Relaxed structures from a DFT study of CH3NCO adsorbed on Cu(111)

They can include metastable forms and reference structures, such as a clean host or a free molecule. Learned potentials proposed many of the starting structures, and made any amorphous part.

A slab (C2Cu64H3NO), relaxed in rev-vdW-DF2 with the first 32 atoms held:
71
Lattice="10.2041 0 0 -5.102 8.837 0 0 0 22.5" pbc="T T F"
Cu 1.276 0.736 6
Cu 3.826 0.736 6
Cu 6.378 0.736 6
Cu 8.929 0.736 6
Cu 0 2.946 6
Cu 2.551 2.946 6
Cu 5.102 2.946 6
Cu 7.653 2.946 6
Cu -1.276 5.155 6
Cu 1.275 5.155 6
Cu 3.826 5.155 6
Cu 6.378 5.155 6
Cu -2.551 7.364 6
Cu 0 7.364 6
Cu 2.551 7.364 6
Cu 5.102 7.364 6
Cu 0 0 8.083
Cu 2.551 0 8.083
Cu 5.102 0 8.083
Cu 7.653 0 8.083
Cu -1.276 2.209 8.083
Cu 1.275 2.209 8.083
Cu 3.826 2.209 8.083
Cu 6.378 2.209 8.083
Cu -2.551 4.418 8.083
Cu 0 4.418 8.083
Cu 2.551 4.418 8.083
Cu 5.102 4.418 8.083
Cu -3.827 6.628 8.083
Cu -1.276 6.628 8.083
Cu 1.276 6.628 8.083
Cu 3.826 6.628 8.083
Cu 5.071 1.488 10.139
Cu -1.31 3.704 10.136
Cu 1.254 3.703 10.137
Cu 3.802 3.695 10.134
Cu 6.343 3.694 10.138
Cu -2.587 5.916 10.144
Cu -0.027 5.916 10.149
Cu 2.528 5.913 10.147
Cu 5.069 5.908 10.138
Cu -0.029 1.487 10.162
Cu 2.496 1.48 10.182
Cu 7.65 1.476 10.183
Cu -3.869 8.128 10.169
Cu -1.31 8.121 10.152
Cu 1.253 8.121 10.152
Cu 3.809 8.13 10.172
Cu 3.798 0.763 12.208
Cu 6.334 0.766 12.21
Cu 2.523 2.991 12.197
Cu 5.064 2.961 12.207
Cu 7.609 2.99 12.2
Cu -0.032 3.051 12.153
Cu 3.778 5.143 12.197
Cu 6.353 5.148 12.195
Cu -1.316 5.198 12.211
Cu 1.242 5.199 12.212
Cu 5.062 7.281 12.228
Cu -2.583 7.383 12.201
Cu -0.035 7.398 12.214
Cu 2.511 7.381 12.201
Cu 1.257 0.815 12.294
Cu 8.877 0.807 12.302
N -0.022 0.574 13.877
C 5.024 8.058 14.057
H 0.054 2.45 14.823
C -0.002 1.391 15.11
O 4.974 7.413 15.082
H 0.872 1.134 15.728
H 9.29 1.218 15.7

A slab (C2Cu64H3NO), relaxed in rev-vdW-DF2 with the first 32 atoms held:
71
Lattice="10.2041 0 0 -5.102 8.837 0 0 0 22.5" pbc="T T F"
Cu 1.276 0.736 6
Cu 3.826 0.736 6
Cu 6.378 0.736 6
Cu 8.929 0.736 6
Cu 0 2.946 6
Cu 2.551 2.946 6
Cu 5.102 2.946 6
Cu 7.653 2.946 6
Cu -1.276 5.155 6
Cu 1.275 5.155 6
Cu 3.826 5.155 6
Cu 6.378 5.155 6
Cu -2.551 7.364 6
Cu 0 7.364 6
Cu 2.551 7.364 6
Cu 5.102 7.364 6
Cu 0 0 8.083
Cu 2.551 0 8.083
Cu 5.102 0 8.083
Cu 7.653 0 8.083
Cu -1.276 2.209 8.083
Cu 1.275 2.209 8.083
Cu 3.826 2.209 8.083
Cu 6.378 2.209 8.083
Cu -2.551 4.418 8.083
Cu 0 4.418 8.083
Cu 2.551 4.418 8.083
Cu 5.102 4.418 8.083
Cu -3.827 6.628 8.083
Cu -1.276 6.628 8.083
Cu 1.276 6.628 8.083
Cu 3.826 6.628 8.083
Cu -0.034 1.491 10.148
Cu 2.517 1.491 10.15
Cu 5.07 1.49 10.145
Cu 7.618 1.491 10.143
Cu -1.308 3.7 10.142
Cu 1.242 3.702 10.148
Cu 3.793 3.699 10.141
Cu -0.032 5.913 10.139
Cu 2.516 5.914 10.137
Cu -3.859 8.121 10.144
Cu -1.307 8.12 10.145
Cu 1.241 8.121 10.147
Cu 3.791 8.12 10.14
Cu 6.343 3.718 10.175
Cu -2.6 5.904 10.175
Cu 5.084 5.903 10.173
Cu 1.234 0.761 12.213
Cu 3.786 0.759 12.213
Cu 6.337 0.759 12.209
Cu 8.887 0.759 12.211
Cu -0.037 2.966 12.209
Cu 2.508 2.967 12.211
Cu 5.051 2.956 12.194
Cu 7.623 2.955 12.19
Cu -1.293 5.175 12.18
Cu 1.236 5.179 12.207
Cu 3.764 5.174 12.176
Cu -2.587 7.402 12.195
Cu -0.039 7.388 12.208
Cu 2.509 7.389 12.204
Cu 5.053 7.406 12.188
Cu 6.333 5.179 12.349
N 6.284 5.201 14.611
H 4.277 4.691 14.928
H 4.637 6.434 15.028
C -2.818 5.039 15.125
C 5.004 5.432 15.292
O -1.717 4.872 15.491
H 5.109 5.346 16.381

A slab (C2Cu64H3NO), relaxed in rev-vdW-DF2 with the first 32 atoms held:
71
Lattice="10.2041 0 0 -5.102 8.837 0 0 0 22.5" pbc="T T F"
Cu 1.276 0.736 6
Cu 3.826 0.736 6
Cu 6.378 0.736 6
Cu 8.929 0.736 6
Cu 0 2.946 6
Cu 2.551 2.946 6
Cu 5.102 2.946 6
Cu 7.653 2.946 6
Cu -1.276 5.155 6
Cu 1.275 5.155 6
Cu 3.826 5.155 6
Cu 6.378 5.155 6
Cu -2.551 7.364 6
Cu 0 7.364 6
Cu 2.551 7.364 6
Cu 5.102 7.364 6
Cu 0 0 8.083
Cu 2.551 0 8.083
Cu 5.102 0 8.083
Cu 7.653 0 8.083
Cu -1.276 2.209 8.083
Cu 1.275 2.209 8.083
Cu 3.826 2.209 8.083
Cu 6.378 2.209 8.083
Cu -2.551 4.418 8.083
Cu 0 4.418 8.083
Cu 2.551 4.418 8.083
Cu 5.102 4.418 8.083
Cu -3.827 6.628 8.083
Cu -1.276 6.628 8.083
Cu 1.276 6.628 8.083
Cu 3.826 6.628 8.083
Cu -0.028 1.479 10.143
Cu 5.067 1.494 10.14
Cu 7.613 1.491 10.138
Cu -1.306 3.689 10.133
Cu 1.249 3.698 10.146
Cu -0.021 5.915 10.133
Cu 2.532 5.913 10.143
Cu 1.241 8.127 10.137
Cu 3.799 8.117 10.138
Cu 2.518 1.486 10.154
Cu 3.8 3.705 10.154
Cu 6.343 3.729 10.186
Cu -2.584 5.91 10.16
Cu 5.088 5.917 10.178
Cu -3.855 8.101 10.177
Cu -1.332 8.109 10.185
Cu -1.236 5.133 12.144
Cu 1.239 0.765 12.207
Cu 3.796 0.765 12.21
Cu 6.333 0.764 12.208
Cu 8.87 0.787 12.194
Cu -0.017 2.951 12.209
Cu 2.523 2.963 12.216
Cu 5.063 2.96 12.21
Cu 7.631 2.952 12.197
Cu 1.263 5.168 12.21
Cu 3.784 5.174 12.208
Cu -0.014 7.382 12.196
Cu 2.48 7.391 12.194
Cu 4.964 7.445 12.245
Cu 6.378 5.136 12.298
Cu -2.531 7.376 12.293
N -3.385 6.38 13.865
C 5.648 7.065 14.071
H -1.751 5.432 14.789
C -2.659 5.973 15.089
O 5.117 7.383 15.112
H 6.915 5.316 15.709
H -2.381 6.856 15.684

A slab (C2Cu64H3NO), relaxed in rev-vdW-DF2 with the first 32 atoms held:
71
Lattice="10.2041 0 0 -5.102 8.837 0 0 0 22.5" pbc="T T F"
Cu 1.276 0.736 6
Cu 3.826 0.736 6
Cu 6.378 0.736 6
Cu 8.929 0.736 6
Cu 0 2.946 6
Cu 2.551 2.946 6
Cu 5.102 2.946 6
Cu 7.653 2.946 6
Cu -1.276 5.155 6
Cu 1.275 5.155 6
Cu 3.826 5.155 6
Cu 6.378 5.155 6
Cu -2.551 7.364 6
Cu 0 7.364 6
Cu 2.551 7.364 6
Cu 5.102 7.364 6
Cu 0 0 8.083
Cu 2.551 0 8.083
Cu 5.102 0 8.083
Cu 7.653 0 8.083
Cu -1.276 2.209 8.083
Cu 1.275 2.209 8.083
Cu 3.826 2.209 8.083
Cu 6.378 2.209 8.083
Cu -2.551 4.418 8.083
Cu 0 4.418 8.083
Cu 2.551 4.418 8.083
Cu 5.102 4.418 8.083
Cu -3.827 6.628 8.083
Cu -1.276 6.628 8.083
Cu 1.276 6.628 8.083
Cu 3.826 6.628 8.083
Cu 2.52 1.495 10.139
Cu 5.068 1.495 10.14
Cu -1.307 3.702 10.145
Cu 1.243 3.701 10.145
Cu 3.792 3.702 10.148
Cu 6.342 3.7 10.141
Cu -2.585 5.909 10.147
Cu 2.519 5.909 10.145
Cu 5.067 5.907 10.139
Cu -3.858 8.118 10.138
Cu -1.308 8.121 10.147
Cu 1.242 8.118 10.144
Cu -0.049 1.485 10.174
Cu 7.634 1.484 10.175
Cu -0.033 5.91 10.15
Cu 3.791 8.136 10.174
Cu 1.257 0.757 12.179
Cu 3.785 0.76 12.209
Cu 6.315 0.756 12.182
Cu -0.035 2.982 12.198
Cu 2.511 2.969 12.209
Cu 5.06 2.97 12.206
Cu 7.606 2.987 12.186
Cu -1.316 5.18 12.212
Cu 1.236 5.177 12.214
Cu 3.787 5.178 12.21
Cu 6.336 5.177 12.21
Cu -2.587 7.384 12.206
Cu -0.043 7.386 12.212
Cu 2.501 7.376 12.198
Cu 5.075 7.369 12.18
Cu 8.892 0.757 12.35
N 8.94 0.715 14.607
H 0.804 0.692 14.948
H 5.118 7.931 14.977
C 7.927 1.169 15.129
C 10.114 0.146 15.28
O 6.914 1.626 15.505
H 10.02 0.213 16.372

A slab (C2Cu64H3NO), relaxed in rev-vdW-DF2 with the first 32 atoms held:
71
Lattice="10.2041 0 0 -5.102 8.837 0 0 0 22.5" pbc="T T F"
Cu 1.276 0.736 6
Cu 3.826 0.736 6
Cu 6.378 0.736 6
Cu 8.929 0.736 6
Cu 0 2.946 6
Cu 2.551 2.946 6
Cu 5.102 2.946 6
Cu 7.653 2.946 6
Cu -1.276 5.155 6
Cu 1.275 5.155 6
Cu 3.826 5.155 6
Cu 6.378 5.155 6
Cu -2.551 7.364 6
Cu 0 7.364 6
Cu 2.551 7.364 6
Cu 5.102 7.364 6
Cu 0 0 8.083
Cu 2.551 0 8.083
Cu 5.102 0 8.083
Cu 7.653 0 8.083
Cu -1.276 2.209 8.083
Cu 1.275 2.209 8.083
Cu 3.826 2.209 8.083
Cu 6.378 2.209 8.083
Cu -2.551 4.418 8.083
Cu 0 4.418 8.083
Cu 2.551 4.418 8.083
Cu 5.102 4.418 8.083
Cu -3.827 6.628 8.083
Cu -1.276 6.628 8.083
Cu 1.276 6.628 8.083
Cu 3.826 6.628 8.083
Cu -0.035 1.493 10.148
Cu 2.516 1.492 10.139
Cu 7.621 1.49 10.143
Cu -1.308 3.703 10.142
Cu 1.24 3.704 10.14
Cu -2.58 5.911 10.141
Cu -0.032 5.911 10.148
Cu 2.516 5.91 10.144
Cu 5.066 5.911 10.144
Cu -3.86 8.119 10.149
Cu -1.307 8.116 10.14
Cu 1.242 8.119 10.144
Cu 3.792 8.119 10.149
Cu 5.069 1.509 10.174
Cu 3.807 3.694 10.175
Cu 6.329 3.694 10.174
Cu 3.774 0.743 12.177
Cu 6.347 0.747 12.198
Cu 1.23 0.758 12.208
Cu 8.89 0.758 12.211
Cu -0.041 2.969 12.21
Cu 2.489 2.966 12.183
Cu 7.632 2.966 12.186
Cu -1.313 5.178 12.207
Cu 1.235 5.178 12.208
Cu 3.78 5.193 12.198
Cu 6.345 5.198 12.18
Cu -2.591 7.388 12.21
Cu -0.04 7.386 12.209
Cu 2.509 7.387 12.212
Cu 5.06 7.39 12.212
Cu 5.059 2.966 12.349
N 5.017 2.94 14.608
H 4.113 1.079 14.936
H 3.01 2.477 15.009
C 5.864 3.662 15.126
C 4.011 2.116 15.287
O 6.712 4.381 15.499
H 4.133 2.154 16.378
